Relaxed point defects in Ag2In2SiS6 (Cc)

Each is one defect in a periodic cell, named by the atoms that it adds and removes. Nearby atoms may have rearranged, and its site needn't be the most stable one. Unless it was free, the lattice is the bulk crystal's, which may come from another functional.

One interstitial In atom (Ag12In13S36Si6, charge +3), loosely relaxed in r2SCAN+rVV10:
67
Lattice="4.0349 0 -11.4401 -12.1657 0 0.0041 -6.0828 10.6879 0.0021" pbc="T T T"
In -4.027 0.456 -11.414
Ag -8.105 0.665 -11.394
In -10.1 3.937 -11.393
Ag -8.176 7.741 -11.412
In -4.045 7.573 -11.331
S 0.135 5.38 -10.75
S -5.921 1.903 -10.709
S -6.009 8.901 -10.594
S -3.791 5.438 -10.073
S 2.252 1.854 -10.046
S -9.892 9.06 -10.03
Ag -6.256 4.946 -9.757
Ag -12.375 8.713 -9.725
Ag -0.225 1.428 -9.609
Si -11.923 5.213 -8.651
Si -5.77 1.767 -8.606
Si -5.817 8.784 -8.493
S -9.811 5.217 -8.223
S -6.879 0.05 -7.985
S -3.734 1.87 -8.05
S -3.768 8.793 -7.982
In -9.074 10.21 -8.021
In -9.009 2.67 -7.908
S -0.788 3.539 -7.928
In -3.038 6.376 -7.916
S -12.747 7.002 -7.84
S -6.67 3.458 -7.687
S -6.8 7.015 -7.703
S -6.667 10.506 -7.601
In -9.126 6.815 -6.456
S -9.886 1.842 -5.772
S -3.625 5.31 -5.766
S -9.869 9.097 -5.825
Ag -4.13 10.053 -5.698
Ag -3.935 2.809 -5.624
In 0.099 3.046 -5.63
In -12.278 10.476 -5.635
Ag -11.879 7.337 -5.445
In -5.711 6.495 -5.345
S -1.779 1.587 -4.952
S -7.906 5.231 -4.962
S -14 8.817 -4.949
S -11.73 5.126 -4.311
S -5.761 8.728 -4.29
S -5.763 1.722 -4.244
Ag -8.281 2.005 -3.814
Ag -8.215 9.094 -3.801
Ag -2.046 5.451 -3.749
Si -1.68 1.822 -2.844
Si -7.831 5.464 -2.783
Si -13.859 8.972 -2.808
S -5.746 5.442 -2.424
S -11.799 1.824 -2.309
S -11.813 8.939 -2.316
S -2.875 3.466 -2.239
S -8.996 7.108 -2.217
S -15.044 10.632 -2.248
In -4.942 0.649 -2.13
In -11.043 4.211 -2.093
In -4.949 7.868 -2.098
S -2.537 0.095 -1.926
S -8.614 3.702 -1.911
S -14.715 7.229 -1.949
S -5.884 1.649 -0.08
S -12.016 5.248 -0.09
S -5.95 8.844 -0.087
Ag -6.063 4.144 0.002

One interstitial In atom (Ag12In13S36Si6, charge +1), relaxed in r2SCAN+rVV10:
67
Lattice="4.0349 0 -11.4401 -12.1657 0 0.0041 -6.0828 10.6879 0.0021" pbc="T T T"
Ag -8.113 0.571 -11.403
In -10.049 3.845 -11.409
Ag -1.893 4.377 -11.348
In -4.019 7.568 -11.323
S -6.039 2.007 -10.688
S 0.374 5.431 -10.575
S -5.954 8.971 -10.642
S -9.928 9.365 -10.161
S 2.222 1.777 -10.06
S -3.779 5.462 -10.021
Ag -6.285 4.97 -9.766
Ag -0.284 1.494 -9.593
Ag -12.304 8.678 -9.529
In -9.118 6.716 -9.181
Si -5.85 1.784 -8.583
Si -11.998 5.122 -8.479
Si -5.757 8.812 -8.538
S -3.821 1.873 -8.032
S -1.069 3.518 -7.965
S -3.708 8.906 -8.045
In -9.119 10.203 -7.957
S -6.98 0.096 -7.947
In -9.042 2.483 -7.865
In -3.048 6.466 -7.863
S -6.627 7.009 -7.835
S -6.775 3.477 -7.688
S -12.758 6.949 -7.691
S -6.683 10.506 -7.643
S -10.139 4.837 -7.463
S -9.994 9.109 -5.904
S -10.031 1.682 -5.763
In 0.084 3.139 -5.729
S -3.787 5.433 -5.735
Ag -4.016 2.933 -5.627
Ag -4.068 9.881 -5.606
In -12.167 10.311 -5.628
In -5.935 6.609 -5.431
Ag -10.133 6.69 -5.427
S -1.832 1.69 -4.996
S -13.993 8.781 -4.96
S -7.963 5.288 -4.92
S -5.843 1.726 -4.338
S -11.886 5.192 -4.302
S -5.868 8.779 -4.241
Ag -8.343 2.102 -3.966
Ag -8.396 9.131 -3.934
Ag -2.167 5.61 -3.79
Si -1.717 1.836 -2.896
Si -13.889 9.045 -2.857
Si -7.796 5.441 -2.809
S -11.831 9.054 -2.367
S -8.958 0.039 -2.294
S -11.858 1.759 -2.297
S -5.733 5.424 -2.311
In -5.003 0.786 -2.196
S -2.853 3.516 -2.245
In -11.057 4.137 -2.236
S -8.935 7.106 -2.178
In -5.004 7.855 -2.109
S -2.617 0.126 -2
S -8.638 3.688 -1.939
S -14.743 7.327 -1.916
S -11.988 5.226 -0.196
In -8.099 0.757 -0.057
S -5.867 1.838 -0.13
Ag -12.12 7.854 -0.132
S -5.881 8.778 -0.004

One interstitial In atom (Ag12In13S36Si6, charge +2, atomic moments summing to 0.7 μB), loosely relaxed in r2SCAN+rVV10:
67
Lattice="4.0349 0 -11.4401 -12.1657 0 0.0041 -6.0828 10.6879 0.0021" pbc="T T T"
In -3.99 0.45 -11.381
In -10.076 3.917 -11.358
Ag -2.029 4.132 -11.407
In -4.041 7.555 -11.386
Ag -8.193 7.749 -11.366
S 0.162 5.366 -10.75
S -5.912 1.89 -10.733
S -5.985 8.889 -10.613
S 2.26 1.779 -10.094
S -3.793 5.443 -10.082
S -9.916 9.061 -9.996
Ag -6.273 5.027 -9.738
Ag -12.41 8.74 -9.668
Ag -0.21 1.412 -9.557
Si -11.87 5.166 -8.658
Si -5.777 1.776 -8.631
Si -5.813 8.743 -8.506
S -9.781 5.083 -8.225
S -3.746 1.859 -8.061
S -6.957 0.116 -7.971
S -3.761 8.801 -7.983
In -8.991 2.568 -7.942
S -0.811 3.529 -7.944
In -3.004 6.391 -7.944
In -9.123 10.166 -7.935
S -12.709 6.963 -7.843
S -6.813 6.992 -7.77
S -6.681 3.465 -7.729
S -6.688 10.461 -7.609
In -9.262 6.658 -6.239
S -9.909 1.789 -5.795
S -3.624 5.355 -5.787
In 0.103 3.039 -5.661
S -10.059 9.36 -5.744
Ag -4.133 9.988 -5.67
Ag -3.969 2.846 -5.641
In -12.257 10.671 -5.615
In -5.747 6.531 -5.475
Ag -11.874 7.409 -5.447
S -1.8 1.622 -4.973
S -13.943 8.921 -4.95
S -7.73 5.043 -4.931
S -11.713 5.122 -4.338
S -5.8 8.698 -4.286
S -5.817 1.899 -4.162
Ag -8.292 9.103 -3.91
Ag -8.381 2.015 -3.804
Ag -2.024 5.458 -3.779
Si -1.675 1.825 -2.864
Si -7.758 5.405 -2.798
Si -13.837 9.01 -2.814
S -11.791 1.82 -2.341
S -5.704 5.403 -2.311
S -8.935 7.078 -2.288
S -11.81 8.995 -2.255
S -2.832 3.483 -2.233
S -15.038 10.641 -2.211
In -4.939 0.716 -2.142
In -11.036 4.215 -2.112
In -4.941 7.82 -2.119
S -2.544 0.096 -1.967
S -14.689 7.243 -1.995
S -8.618 3.704 -1.862
S -12.011 5.249 -0.109
S -5.93 8.812 -0.103
Ag -12.104 0.628 0.005
S -5.857 1.649 -0.044

S in place of one Ag atom (Ag11In12S37Si6, charge +1), loosely relaxed in r2SCAN+rVV10:
66
Lattice="4.0349 0 -11.4401 -12.1657 0 0.0041 -6.0828 10.6879 0.0021" pbc="T T T"
In -10.128 4.13 -11.414
Ag -7.968 7.785 -11.407
S -1.623 8.707 -11.352
In -3.957 0.311 -11.342
Ag -2.032 4.181 -11.339
In -3.985 7.586 -11.317
S -8.209 0.23 -10.987
S -6.461 1.371 -10.758
S -5.843 9.076 -10.661
S 0.103 5.476 -10.631
S 2.24 2.041 -10.08
S -3.804 5.487 -10.017
S -9.812 8.929 -10.017
Ag -0.233 1.555 -9.638
Ag -6.3 5.125 -9.594
Ag -12.191 8.594 -9.299
Si -6.015 1.518 -8.58
Si -11.895 5.23 -8.515
Si -5.785 8.844 -8.546
S -3.905 1.66 -8.441
S -9.833 5.382 -8.042
S -3.759 8.854 -7.964
In -9.191 2.976 -7.887
S -0.766 3.51 -7.89
In -3.034 6.447 -7.853
S -6.924 7.16 -7.949
In -9.066 9.999 -7.892
S -6.714 3.347 -7.788
S -13.093 10.568 -7.781
S -6.666 10.577 -7.67
S -12.787 6.895 -7.529
Ag -4.131 2.894 -5.929
S -9.935 1.908 -5.802
S -3.939 5.41 -5.809
S -9.918 9.04 -5.784
Ag -10.109 6.528 -5.667
In -6.057 6.705 -5.632
Ag -4.013 10.106 -5.636
In 0.051 3.082 -5.485
In -12.086 10.216 -5.505
S -2.002 1.739 -5.027
S -7.949 5.269 -4.923
S -14.034 8.807 -4.907
S -5.822 1.699 -4.33
S -11.917 5.312 -4.349
S -5.79 8.805 -4.307
Ag -8.316 2.071 -3.859
Ag -2.257 5.637 -3.936
Ag -8.27 9.254 -3.871
Si -1.756 1.934 -2.916
Si -7.8 5.457 -2.811
Si -13.877 9.006 -2.809
S -11.832 1.948 -2.602
S -2.877 3.614 -2.263
S -11.827 9.024 -2.291
In -4.981 0.762 -2.19
In -11.13 4.328 -2.219
S -5.762 5.412 -2.246
S -8.848 7.193 -2.193
In -4.956 7.8 -2.218
S -15.025 10.681 -2.185
S -2.574 0.221 -1.942
S -8.718 3.745 -1.923
S -14.721 7.269 -1.911
S -5.939 1.699 -0.095
S -11.958 5.276 -0.094

S in place of one Si atom (Ag12In12S37Si5, charge +2), relaxed in r2SCAN+rVV10:
66
Lattice="4.0349 0 -11.4401 -12.1657 0 0.0041 -6.0828 10.6879 0.0021" pbc="T T T"
In -3.942 0.348 -11.406
In -10.12 4.032 -11.381
Ag -2.057 4.268 -11.365
In -4.055 7.56 -11.379
Ag -8.089 7.751 -11.432
S 0.143 5.455 -10.669
S -5.945 9.019 -10.691
S -5.965 1.765 -10.564
S 2.249 1.902 -10.09
S -3.848 5.486 -10.013
S -9.919 8.979 -10.041
Ag -12.419 8.488 -9.698
Ag -0.246 1.53 -9.635
Ag -6.337 5.179 -9.518
Si -11.881 5.263 -8.559
Si -5.787 8.848 -8.587
S -5.799 1.615 -8.529
S -9.823 5.305 -8.022
S -3.753 8.895 -8.017
S -3.877 1.688 -7.926
In -9.241 2.872 -7.935
S -0.82 3.572 -7.927
In -3.005 6.478 -7.898
S -6.947 7.186 -7.918
In -9.021 9.771 -7.887
S -12.904 10.681 -7.926
S -6.664 3.312 -7.734
S -6.692 10.572 -7.691
S -12.746 6.997 -7.649
S -9.954 1.891 -5.802
S -3.895 5.466 -5.825
S -9.921 8.932 -5.763
Ag -4.105 10.088 -5.665
In 0.052 3.146 -5.61
Ag -10.114 6.418 -5.623
In -6.039 6.711 -5.602
Ag -3.957 2.984 -5.537
In -12.02 10.182 -5.422
S -1.832 1.665 -4.959
S -7.912 5.21 -4.969
S -14.059 8.871 -4.976
S -5.808 1.7 -4.316
S -11.932 5.243 -4.296
S -5.824 8.803 -4.296
Ag -8.31 2.05 -3.886
Ag -2.265 5.611 -3.889
Ag -8.304 9.138 -3.816
Si -13.923 9.026 -2.856
Si -1.728 1.878 -2.841
Si -7.806 5.407 -2.847
S -11.844 1.866 -2.289
S -5.767 5.392 -2.296
S -11.869 9.049 -2.335
S -8.984 0.012 -2.21
S -2.881 3.549 -2.238
In -11.091 4.3 -2.162
S -8.967 7.076 -2.239
In -5.019 7.799 -2.172
In -4.997 0.782 -2.14
S -14.757 7.291 -1.955
S -2.604 0.159 -1.938
S -8.691 3.688 -1.939
S -5.946 1.75 -0.066
S -11.982 5.242 -0.056
S -5.935 8.814 -0.104
Ag -12.206 0.628 -0.045

S in place of one Si atom (Ag12In12S37Si5, charge +1, atomic moments summing to 0.7 μB), loosely relaxed in r2SCAN+rVV10:
66
Lattice="4.0349 0 -11.4401 -12.1657 0 0.0041 -6.0828 10.6879 0.0021" pbc="T T T"
In -3.91 0.315 -11.381
Ag -8.179 0.684 -11.384
In -4.045 7.587 -11.362
In -10.117 4.05 -11.344
Ag -2.11 4.227 -11.336
S 0.102 5.45 -10.667
S -5.912 9.077 -10.685
S -5.885 1.71 -10.575
S -9.844 8.915 -10.063
S 2.296 1.985 -9.978
S -3.894 5.5 -10.019
Ag -12.35 8.326 -9.865
Ag -0.211 1.589 -9.639
Ag -6.388 5.054 -9.509
Si -5.774 8.904 -8.576
S -5.695 1.495 -8.535
Si -11.934 5.287 -8.546
S -3.729 1.576 -8.032
S -9.895 5.406 -8.017
S -3.743 8.91 -8.013
S -12.679 10.425 -8.035
In -9.09 3.031 -7.851
S -0.867 3.593 -7.926
In -3.064 6.481 -7.897
S -6.973 7.258 -7.943
In -8.986 9.706 -7.876
S -12.817 7.017 -7.668
S -6.679 10.621 -7.692
S -6.739 3.64 -7.48
S -9.98 1.928 -5.812
S -3.93 5.453 -5.825
Ag -4.04 2.94 -5.688
S -9.892 8.92 -5.725
Ag -4.087 10.126 -5.664
In 0.026 3.137 -5.624
Ag -10.171 6.423 -5.604
In -6.088 6.693 -5.644
In -12.033 10.149 -5.518
S -14.068 8.858 -4.973
S -1.873 1.694 -4.939
S -7.966 5.248 -4.923
S -5.829 1.653 -4.362
S -11.969 5.227 -4.285
S -5.82 8.792 -4.337
Ag -8.331 2.054 -3.901
Ag -2.308 5.604 -3.896
Ag -8.274 9.149 -3.792
Si -13.922 9.014 -2.858
Si -1.737 1.888 -2.826
Si -7.833 5.429 -2.809
S -11.859 1.84 -2.262
S -5.794 5.397 -2.266
S -11.868 9.008 -2.34
S -8.949 0.009 -2.203
In -5.014 0.743 -2.189
S -2.875 3.561 -2.203
In -11.115 4.261 -2.167
S -8.987 7.099 -2.204
In -5.039 7.803 -2.208
S -14.781 7.286 -1.959
S -2.614 0.167 -1.929
S -8.706 3.688 -1.933
S -5.91 1.719 -0.094
S -11.974 5.249 -0.067
S -5.94 8.852 -0.147
Ag -12.045 7.749 0.001

S in place of one In atom (Ag12In11S37Si6, charge +1), loosely relaxed in r2SCAN+rVV10:
66
Lattice="4.0349 0 -11.4401 -12.1657 0 0.0041 -6.0828 10.6879 0.0021" pbc="T T T"
Ag -8.342 0.565 -11.423
In -10.106 4.046 -11.377
Ag -1.929 4.275 -11.355
In -4.04 7.533 -11.357
Ag -8.142 7.796 -11.303
S -4.16 0.422 -11.238
S -5.896 1.53 -10.772
S -5.908 8.993 -10.656
S 0.199 5.518 -10.648
S 2.228 1.932 -10.07
S -3.784 5.457 -10.026
S -10.018 8.769 -9.988
Ag -0.285 1.435 -9.684
Ag -6.286 5.133 -9.686
Ag -12.489 8.524 -9.598
Si -5.762 1.552 -8.552
Si -11.869 5.265 -8.535
Si -5.787 8.793 -8.549
S -3.73 1.628 -8.088
S -0.805 3.552 -7.979
S -9.824 5.305 -7.99
In -9.119 2.89 -7.935
S -6.656 3.351 -7.898
In -3.011 6.432 -7.876
S -6.917 7.103 -7.941
S -3.762 8.844 -7.945
In -9.12 9.859 -7.946
S -13.006 10.622 -7.897
S -6.716 10.51 -7.697
S -12.769 6.953 -7.581
S -9.975 1.909 -5.837
S -3.878 5.405 -5.797
S -9.995 8.978 -5.791
Ag -3.972 2.88 -5.726
In 0.036 3.174 -5.66
Ag -4.278 10.134 -5.701
Ag -10.135 6.478 -5.622
In -6.025 6.649 -5.641
In -12.107 10.267 -5.556
S -1.809 1.671 -4.972
S -7.944 5.227 -4.953
S -14.195 9.191 -4.7
S -5.768 1.711 -4.315
S -11.934 5.247 -4.303
S -5.873 8.744 -4.303
Ag -8.183 2.434 -4.192
Ag -2.264 5.675 -3.863
Ag -8.356 9.163 -3.894
Si -1.703 1.879 -2.865
Si -7.808 5.409 -2.832
Si -13.817 9.049 -2.634
S -11.835 1.823 -2.272
S -2.816 3.578 -2.252
S -5.756 5.362 -2.315
In -11.092 4.241 -2.198
S -8.934 7.088 -2.221
In -5.063 7.764 -2.181
S -11.779 9.01 -2.222
In -5.005 0.802 -2.123
S -2.598 0.159 -1.98
S -8.682 3.666 -1.972
S -14.783 7.324 -1.887
S -8.794 0.114 -1.786
S -5.877 1.837 -0.106
S -11.976 5.271 -0.125
S -5.923 8.786 -0.095

Ag in place of one S atom (Ag13In12S35Si6, charge +1), relaxed in r2SCAN+rVV10:
66
Lattice="4.0349 0 -11.4401 -12.1657 0 0.0041 -6.0828 10.6879 0.0021" pbc="T T T"
In -10.1 3.996 -11.354
In -4.039 7.505 -11.358
Ag -8.135 7.76 -11.386
In -4.006 0.501 -11.339
Ag -8.139 0.555 -11.342
Ag -1.999 4.19 -11.243
S -5.932 8.95 -10.692
S -5.979 1.886 -10.621
S 0.194 5.45 -10.632
S -9.899 9.052 -10.055
S 2.281 1.9 -10.029
S -3.819 5.438 -9.971
Ag -0.26 1.455 -9.809
Ag -12.37 8.565 -9.628
Ag -6.318 5.085 -9.496
Si -5.785 8.809 -8.585
Si -5.778 1.6 -8.54
Si -11.841 5.234 -8.523
S -3.714 1.657 -8.083
S -9.795 5.279 -7.952
S -3.745 8.889 -8.033
In -9.098 2.869 -7.888
S -0.754 3.508 -7.95
In -2.971 6.505 -7.898
S -6.916 7.133 -7.903
In -9.07 9.912 -7.879
S -12.924 10.591 -7.902
S -6.673 10.555 -7.755
S -12.715 6.95 -7.615
S -6.63 3.273 -7.473
Ag -3.569 3.153 -6.037
S -9.994 1.734 -5.876
S -3.83 5.555 -5.751
S -9.947 8.982 -5.76
In 0.082 3.081 -5.63
Ag -10.048 6.467 -5.596
In -6.056 6.683 -5.601
Ag -4.104 9.88 -5.633
In -12.064 10.308 -5.536
S -1.836 1.647 -4.951
Ag -6.182 2.359 -4.905
S -7.837 5.081 -4.894
S -14.006 8.883 -4.929
S -11.822 5.158 -4.289
S -5.876 8.746 -4.251
Ag -2.122 5.628 -3.862
Ag -8.355 9.2 -3.794
Ag -8.842 1.971 -3.729
Si -1.784 1.883 -2.834
Si -7.78 5.381 -2.779
Si -13.896 9.012 -2.816
In -5.235 0.932 -2.578
S -11.876 9.118 -2.272
S -11.918 1.805 -2.225
S -2.836 3.621 -2.247
S -5.756 5.366 -2.198
S -8.948 7.056 -2.234
In -11.111 4.212 -2.1
In -4.991 7.783 -2.131
S -15.117 10.622 -2.146
S -2.836 0.239 -2.021
S -8.674 3.663 -1.874
S -14.732 7.265 -1.934
S -5.925 1.737 -0.262
S -5.927 8.765 -0.062
S -11.973 5.244 -0.028

Ag in place of one S atom (Ag13In12S35Si6, charge -1), loosely relaxed in r2SCAN+rVV10:
66
Lattice="4.0349 0 -11.4401 -12.1657 0 0.0041 -6.0828 10.6879 0.0021" pbc="T T T"
Ag -8.107 0.571 -11.416
In -3.993 7.572 -11.361
Ag -8.122 7.892 -11.415
In -10.091 4.039 -11.336
Ag -1.981 4.127 -11.269
In -3.937 0.464 -11.218
S -1.803 1.659 -11.205
S -5.948 1.896 -10.775
S 0.19 5.484 -10.64
S -5.881 8.983 -10.614
S 2.298 1.911 -10.084
S -3.79 5.465 -10.044
S -9.929 8.978 -9.974
Ag -6.298 5.11 -9.722
Ag -12.439 8.764 -9.465
Ag -0.1 1.477 -9.388
Si -5.853 1.689 -8.681
Si -11.86 5.264 -8.528
Si -5.783 8.75 -8.508
S -3.776 1.638 -8.201
S -7.087 0.128 -8.011
In -9.007 2.758 -7.909
S -0.885 3.609 -7.933
S -9.831 5.199 -7.944
In -2.965 6.35 -7.876
S -6.924 7.065 -7.908
S -3.759 8.752 -7.909
S -6.636 3.471 -7.78
In -9.115 9.905 -7.812
S -12.738 6.978 -7.615
S -6.678 10.446 -7.582
S -10.046 1.755 -5.887
Ag -4.186 2.626 -5.802
S -3.887 5.231 -5.84
In 0.045 3.135 -5.662
Ag -10.016 6.558 -5.701
S -10.069 9.045 -5.749
In -5.913 0.314 -5.583
In -5.988 6.583 -5.642
Ag -4.041 9.862 -5.514
S -1.88 1.728 -4.965
S -13.828 9.212 -4.962
S -7.804 5.007 -4.884
S -11.8 5.22 -4.348
S -5.868 8.649 -4.274
Ag -6.308 2.815 -4.046
Ag -2.164 5.603 -4.047
Ag -8.364 9.259 -3.922
Ag -8.995 1.866 -3.645
Si -13.786 9.113 -2.863
Si -1.763 1.873 -2.843
Si -7.778 5.385 -2.775
S -11.867 1.844 -2.316
In -5.192 1.174 -2.198
S -2.751 3.65 -2.241
In -11.151 4.266 -2.155
S -5.737 5.312 -2.209
S -8.875 7.107 -2.249
S -11.816 9.213 -2.186
S -14.645 7.267 -2.144
In -4.919 7.741 -2.143
S -2.723 0.218 -1.988
S -15.085 10.582 -2.02
S -8.724 3.706 -1.867
S -12.012 5.347 -0.116
S -5.854 8.761 -0.082

Ag in place of one S atom (Ag13In12S35Si6, charge -3), loosely relaxed in r2SCAN+rVV10:
66
Lattice="4.0349 0 -11.4401 -12.1657 0 0.0041 -6.0828 10.6879 0.0021" pbc="T T T"
Ag -8.25 0.682 -11.43
In -3.987 7.627 -11.359
In -10.139 4.002 -11.282
Ag -2.021 4.076 -11.266
Ag -8.075 7.741 -11.287
In -3.94 0.42 -11.179
S -1.784 1.605 -11.226
S -5.97 1.859 -10.885
S 0.146 5.506 -10.696
S -5.862 9.038 -10.586
S -3.829 5.5 -10.105
S -9.875 8.938 -9.954
S 2.207 1.927 -9.947
Ag -6.323 5.132 -9.755
Ag -12.391 8.733 -9.606
Ag -0.233 1.666 -9.21
Si -5.953 1.664 -8.779
Si -11.985 5.313 -8.564
Si -5.798 8.76 -8.483
S -3.853 1.606 -8.321
S -7.098 0.04 -8.156
S -1.187 3.817 -7.981
S -9.942 5.22 -7.996
S -6.769 3.437 -7.917
In -2.943 6.19 -7.869
S -6.987 7.082 -7.948
S -3.806 8.651 -7.822
S -12.781 7.078 -7.69
In -9.194 9.889 -7.735
In -9.242 2.759 -7.628
S -6.721 10.449 -7.567
Ag -4.304 2.421 -5.919
In 0.336 2.829 -5.883
S -4.008 5.171 -5.847
Ag -10.131 6.568 -5.668
In -6.022 6.647 -5.684
S -10.115 9.034 -5.71
In -6.405 0.68 -5.603
Ag -3.862 9.94 -5.479
S -8.951 1.567 -5.438
S -1.983 1.868 -5.039
S -7.912 5.2 -4.917
S -13.674 9.017 -4.932
S -11.888 5.153 -4.451
S -5.799 8.731 -4.343
Ag -2.188 5.582 -4.167
Ag -8.301 9.33 -4.059
Ag -5.607 3.195 -3.678
Ag -7.904 1.822 -3.076
Si -1.835 1.89 -2.939
Si -7.859 5.493 -2.818
Si -13.769 8.986 -2.85
S -11.94 1.786 -2.392
In -11.252 4.214 -2.311
S -8.844 7.259 -2.255
In -5.252 0.921 -2.209
S -2.792 3.644 -2.213
S -5.813 5.385 -2.223
S -14.691 7.17 -2.151
In -4.916 7.821 -2.207
S -11.829 9.052 -2.062
S -2.748 0.211 -2.046
S -15.067 10.482 -2.02
S -8.81 3.864 -1.845
S -12.038 5.243 -0.178
S -5.861 8.836 -0.146

Ag in place of one In atom (Ag13In11S36Si6, charge -2), relaxed in r2SCAN+rVV10:
66
Lattice="4.0349 0 -11.4401 -12.1657 0 0.0041 -6.0828 10.6879 0.0021" pbc="T T T"
Ag -4.18 0.25 -11.351
In -3.996 7.562 -11.377
Ag -8.131 7.822 -11.373
Ag -8.053 0.689 -11.269
In -10.09 4.025 -11.337
S 0.17 5.461 -10.662
S -5.909 8.977 -10.679
S -5.94 1.963 -10.647
S -3.757 5.464 -10.062
S 2.252 1.937 -10.001
S -9.913 8.846 -9.957
Ag -0.269 1.513 -9.718
Ag -6.259 4.952 -9.699
Ag -12.393 8.716 -9.568
Si -5.806 1.733 -8.597
Si -11.876 5.255 -8.553
Si -5.796 8.811 -8.567
S -9.843 5.298 -7.979
S -6.847 7.087 -7.952
S -3.752 8.864 -8.015
In -9.123 10.012 -8.016
S -6.937 0.054 -7.911
S -3.795 1.734 -7.92
In -9.065 2.892 -7.863
S -0.819 3.561 -7.94
In -3.024 6.449 -7.911
S -12.773 6.965 -7.659
S -6.689 10.536 -7.708
S -6.671 3.447 -7.617
S -9.954 1.885 -5.779
S -3.887 5.424 -5.82
S -9.939 9.044 -5.832
Ag -4.119 2.909 -5.602
In 0.054 3.109 -5.641
Ag -10.135 6.557 -5.642
In -6.028 6.691 -5.621
Ag -3.988 10.058 -5.645
In -12.1 10.253 -5.625
S -13.982 8.757 -4.993
S -1.868 1.712 -4.936
S -7.942 5.274 -4.941
S -5.839 8.816 -4.354
S -5.874 1.638 -4.26
S -11.871 5.198 -4.303
Ag -2.212 5.579 -3.948
Ag -8.335 9.182 -3.887
Ag -8.378 1.854 -3.715
Si -13.931 8.982 -2.866
Si -1.745 1.877 -2.824
Si -7.798 5.472 -2.835
S -11.875 1.826 -2.257
S -5.774 5.557 -2.263
S -11.88 8.978 -2.329
S -15.221 10.512 -2.275
S -2.846 3.57 -2.204
In -11.072 4.215 -2.152
S -8.978 7.122 -2.216
In -4.917 8.031 -2.171
In -5.093 0.713 -2.058
S -2.634 0.154 -1.96
S -14.744 7.202 -1.997
S -8.646 3.726 -1.943
S -6.019 1.658 -0.054
S -11.983 5.285 -0.114
S -5.916 8.866 -0.063
Ag -5.982 4.121 -0.007

Ag in place of one In atom (Ag13In11S36Si6, charge -1, atomic moments summing to 0.8 μB), relaxed in r2SCAN+rVV10:
66
Lattice="4.0349 0 -11.4401 -12.1657 0 0.0041 -6.0828 10.6879 0.0021" pbc="T T T"
In -10.106 4.008 -11.354
Ag -2.007 4.111 -11.412
In -3.98 7.582 -11.376
Ag -8.064 7.749 -11.401
Ag -4.227 0.269 -11.257
Ag -8.045 0.732 -11.278
S -5.905 2.022 -10.665
S 0.146 5.434 -10.681
S -5.898 8.995 -10.672
S -3.768 5.487 -10.053
S 2.24 1.927 -10.004
S -9.813 8.875 -10.011
Ag -0.292 1.484 -9.674
Ag -6.274 4.96 -9.686
Ag -12.287 8.746 -9.621
Si -5.785 1.729 -8.596
Si -11.867 5.261 -8.57
Si -5.776 8.81 -8.562
S -9.832 5.302 -8.007
S -6.854 7.099 -7.955
S -3.739 8.866 -8.003
In -9.088 9.993 -7.965
S -6.917 0.046 -7.944
S -3.773 1.719 -7.945
In -9.078 2.891 -7.865
S -0.833 3.588 -7.937
In -2.999 6.456 -7.903
S -12.739 7.012 -7.72
S -6.663 10.534 -7.68
S -6.665 3.439 -7.636
S -9.962 1.89 -5.779
S -3.874 5.421 -5.826
S -9.949 9.022 -5.828
Ag -10.134 6.527 -5.652
Ag -4.123 2.901 -5.617
In 0.038 3.108 -5.64
In -6.018 6.687 -5.628
Ag -4.012 10.067 -5.639
In -12.105 10.252 -5.627
S -14.001 8.785 -4.976
S -1.884 1.701 -4.948
S -7.936 5.271 -4.948
S -5.879 1.637 -4.253
S -11.89 5.207 -4.318
S -5.844 8.807 -4.345
Ag -2.224 5.582 -3.925
Ag -8.34 9.182 -3.868
Ag -8.387 1.863 -3.729
Si -1.767 1.876 -2.835
Si -7.804 5.468 -2.84
Si -13.94 8.986 -2.848
S -11.891 1.826 -2.276
S -5.783 5.518 -2.253
S -11.886 8.969 -2.314
S -2.873 3.567 -2.216
In -11.084 4.217 -2.182
S -8.968 7.127 -2.213
In -4.953 7.977 -2.172
S -15.195 10.538 -2.226
In -5.123 0.695 -2.049
S -8.661 3.725 -1.954
S -14.76 7.214 -1.983
S -2.663 0.166 -1.948
S -11.986 5.246 -0.118
S -5.897 8.888 -0.068
S -6.057 1.644 -0.002

Si in place of one S atom (Ag12In12S35Si7, charge -2), relaxed in r2SCAN+rVV10:
66
Lattice="4.0349 0 -11.4401 -12.1657 0 0.0041 -6.0828 10.6879 0.0021" pbc="T T T"
In -3.969 0.42 -11.367
Ag -8.108 0.627 -11.404
Ag -2.056 4.08 -11.364
In -4.031 7.59 -11.39
In -10.113 3.959 -11.337
Ag -8.145 7.739 -11.339
S -5.913 1.85 -10.719
S 0.137 5.386 -10.672
S -5.935 8.993 -10.65
S -3.769 5.51 -10.057
S 2.263 1.857 -10.025
S -9.907 9.014 -10.007
Ag -6.254 5.07 -9.68
Ag -12.402 8.707 -9.567
Ag -0.228 1.498 -9.522
Si -5.81 1.669 -8.606
Si -11.883 5.216 -8.56
Si -5.798 8.801 -8.546
S -3.752 1.724 -8.094
S -6.945 0.022 -7.961
S -9.847 5.203 -8.001
S -3.758 8.906 -7.998
In -9.061 2.777 -7.864
S -0.869 3.568 -7.913
In -2.978 6.516 -7.919
S -6.877 7.089 -7.944
In -9.145 9.997 -7.853
S -6.678 3.428 -7.761
S -12.715 6.97 -7.682
S -6.702 10.493 -7.628
S -3.87 5.409 -5.91
S -9.945 1.842 -5.754
S -10.059 8.996 -5.831
Ag -10.141 6.517 -5.693
Ag -4.035 2.815 -5.643
In 0.078 3.075 -5.63
In -6.011 6.646 -5.629
Ag -3.956 10.004 -5.558
In -12.147 10.596 -5.473
S -1.837 1.667 -4.961
S -7.965 5.286 -4.955
S -13.934 8.782 -4.943
Si -5.94 2.179 -4.316
S -11.907 5.208 -4.34
S -5.837 8.753 -4.312
Ag -2.257 5.62 -4.007
Ag -8.388 9.236 -3.975
Ag -8.28 1.9 -3.73
Si -1.729 1.831 -2.839
Si -7.838 5.437 -2.842
Si -13.87 8.955 -2.841
In -5.057 0.843 -2.362
S -11.838 1.836 -2.319
S -5.806 5.398 -2.262
S -2.779 3.57 -2.227
In -11.16 4.263 -2.177
S -8.932 7.15 -2.246
In -5.001 7.802 -2.171
S -11.892 8.996 -2.155
S -15.112 10.561 -2.163
S -14.768 7.199 -1.992
S -2.591 0.13 -1.935
S -8.756 3.756 -1.911
S -12.015 5.24 -0.068
S -5.892 8.795 -0.082
S -5.854 1.612 -0.017
